Relaxed structures: Pnma Sb2S3(101) on P63/mmc YSF(10-10)

1 cell of Sb2S3(101) on 1 of YSF(10-10), with [010] along [1-210]; the film is strained by +4.9% and +4.2% in the plane and −3.0% along its normal. The learned potential PET-MAD placed the film on the substrate, for up to three pairs of terminations. DFT then relaxed up to 6 Å on each side of the interface, with the rest of the substrate held and the rest of the film rigid, and the same atoms of each slab alone.

The interface (24 F, 60 S, 24 Sb and 24 Y atoms), relaxed in r2SCAN+rVV10:
132
Lattice="4.0266 0 0 0 16.708 0 0 0 60.48" pbc="T T F"
F 2.008 4.375 7.641
S 0.001 1.467 8.198
S 0.004 6.968 8.502
Y 4.019 4.144 8.551
Y 2.014 0.692 9.721
Y 2.016 8.198 9.701
F 2.014 12.564 9.75
F 2.017 3.252 9.901
S 0.004 15.524 10.627
F 0.003 4.552 10.716
S 0 9.873 10.726
Y 4.026 12.713 10.884
Y 2.012 4.185 12.006
S 2.015 6.934 12.044
F 2.017 13.079 12.096
S 2.013 1.499 12.273
F 4.025 4.122 13.077
Y 0.002 8.441 13.118
F 0.002 12.199 13.092
Y 0.001 16.642 13.131
F 2.013 4.177 14.313
S 2.013 9.796 14.313
Y 2.013 12.531 14.313
S 2.013 15.266 14.313
S 0 1.442 15.475
Y 0 4.177 15.475
S 0 6.912 15.475
F 0 12.531 15.475
Y 2.013 0 16.638
F 2.013 4.177 16.638
Y 2.013 8.354 16.638
F 2.013 12.531 16.638
F 0 4.177 17.8
S 0 9.796 17.8
Y 0 12.531 17.8
S 0 15.266 17.8
S 2.013 1.442 18.962
Y 2.013 4.177 18.962
S 2.013 6.912 18.962
F 2.013 12.531 18.962
Y 0 0 20.125
F 0 4.177 20.125
Y 0 8.354 20.125
F 0 12.531 20.125
F 2.013 4.177 21.287
S 2.013 9.796 21.287
Y 2.013 12.531 21.287
S 2.013 15.266 21.287
S 0 1.442 22.45
Y 0 4.177 22.45
S 0 6.912 22.45
F 0 12.531 22.45
Y 1.992 8.331 23.609
Y 2.054 0.044 23.652
F 2.012 3.794 23.67
F 2.003 12.494 23.658
F 0 4.706 24.637
S 3.994 9.844 24.613
Y 4.002 12.565 24.742
S 0.063 15.31 24.815
Y 2.062 4.288 25.864
S 2.21 1.478 26.04
S 1.88 7.063 25.989
F 1.951 12.854 25.999
F 0.071 4.014 26.92
F 3.955 11.782 26.913
Y 3.889 8.708 27.083
Y 0.244 0.027 27.187
Y 1.948 12.328 28.142
S 2.284 15.101 28.089
S 1.873 9.697 28.589
S 3.611 6.557 28.78
F 3.974 12.556 29.206
S 0.592 0.887 29.891
S 1.517 4.335 30.169
Sb 1.581 6.847 30.333
Sb 2.615 16.017 30.594
S 0.834 14.024 31.683
Sb 3.526 3.672 31.79
Sb 3.296 11.865 32.294
S 3.475 6.017 32.567
S 1.167 10.191 32.964
S 2.898 16.695 33.255
S 1.416 3.434 33.836
Sb 0.682 15.042 33.955
S 3.098 12.851 34.489
Sb 1.25 5.748 34.622
Sb 1.325 10.389 35.504
S 3.338 8.788 35.554
Sb 3.344 2.529 35.926
S 3.331 5.052 36.276
S 3.33 16.027 36.627
S 1.328 2.377 37.498
S 1.331 13.344 37.84
Sb 1.316 15.86 38.203
Sb 3.338 8.011 38.634
S 1.319 9.612 38.584
Sb 3.345 12.582 39.488
S 1.323 5.663 39.572
Sb 3.341 3.659 40.036
S 3.33 14.843 40.436
S 1.329 1.979 40.782
S 3.335 8.234 41.133
S 1.326 12.087 41.46
Sb 1.322 6.548 41.862
S 3.336 4.537 42.327
Sb 1.308 14.347 42.414
S 3.338 0.599 43.328
Sb 1.325 2.199 43.278
Sb 3.344 11.048 43.7
S 3.331 13.571 44.05
S 3.33 7.837 44.401
S 1.328 10.895 45.272
S 1.331 5.154 45.614
Sb 1.316 7.67 45.977
S 1.319 1.422 46.358
Sb 3.338 16.529 46.408
Sb 3.344 4.395 47.242
S 1.325 14.174 47.37
Sb 3.316 12.202 47.833
S 3.34 6.676 48.135
S 1.326 10.499 48.551
S 3.336 0.009 48.937
S 1.328 3.946 49.14
Sb 1.314 15.064 49.639
S 3.336 13.077 50.112
Sb 1.31 6.17 50.169
Sb 1.327 10.61 51.007
S 3.342 9.056 51.196
Sb 3.342 2.872 51.364
S 3.337 5.355 51.758
S 1.329 2.476 52.851

The strained slab of Pnma Sb2S3(101) alone (36 S and 24 Sb atoms), relaxed in r2SCAN+rVV10:
60
Lattice="4.0266 0 0 0 16.708 0 0 0 38.4" pbc="T T F"
S 3.341 7.74 7.239
S 1.333 4.884 8.381
Sb 1.326 7.37 8.744
S 1.332 1.192 8.974
Sb 3.343 16.337 9.157
Sb 3.363 4.078 9.981
S 1.321 13.88 10.075
Sb 3.332 11.894 10.546
S 3.344 6.304 11.004
S 1.331 10.228 11.246
S 3.333 16.471 11.615
S 1.325 3.575 12.001
Sb 1.258 14.77 12.352
S 3.34 12.797 12.81
Sb 1.305 5.854 12.91
S 3.346 8.821 13.822
Sb 1.332 10.421 13.772
Sb 3.352 2.562 14.194
S 3.339 5.085 14.544
S 3.337 16.059 14.895
S 1.336 2.409 15.766
S 1.338 13.377 16.108
Sb 1.324 15.893 16.471
Sb 3.346 8.043 16.902
S 1.327 9.645 16.852
S 1.331 5.696 17.84
Sb 3.353 12.615 17.757
Sb 3.349 3.692 18.304
S 3.338 14.876 18.704
S 1.336 2.012 19.05
S 3.343 8.267 19.401
S 1.334 12.12 19.729
Sb 1.329 6.581 20.13
S 3.343 4.57 20.595
Sb 1.316 14.38 20.682
Sb 1.332 2.232 21.546
S 3.346 0.631 21.596
Sb 3.352 11.081 21.968
S 3.339 13.603 22.319
S 3.337 7.87 22.669
S 1.336 10.928 23.54
S 1.338 5.187 23.882
Sb 1.324 7.703 24.245
S 1.327 1.455 24.626
Sb 3.346 16.562 24.676
Sb 3.352 4.428 25.51
S 1.332 14.206 25.639
Sb 3.324 12.235 26.101
S 3.347 6.709 26.403
S 1.333 10.532 26.82
S 3.344 0.042 27.205
S 1.336 3.979 27.408
Sb 1.322 15.097 27.907
Sb 1.317 6.203 28.437
S 3.343 13.11 28.38
Sb 1.334 10.643 29.275
S 3.35 9.089 29.464
Sb 3.35 2.905 29.633
S 3.345 5.388 30.026
S 1.336 2.509 31.12
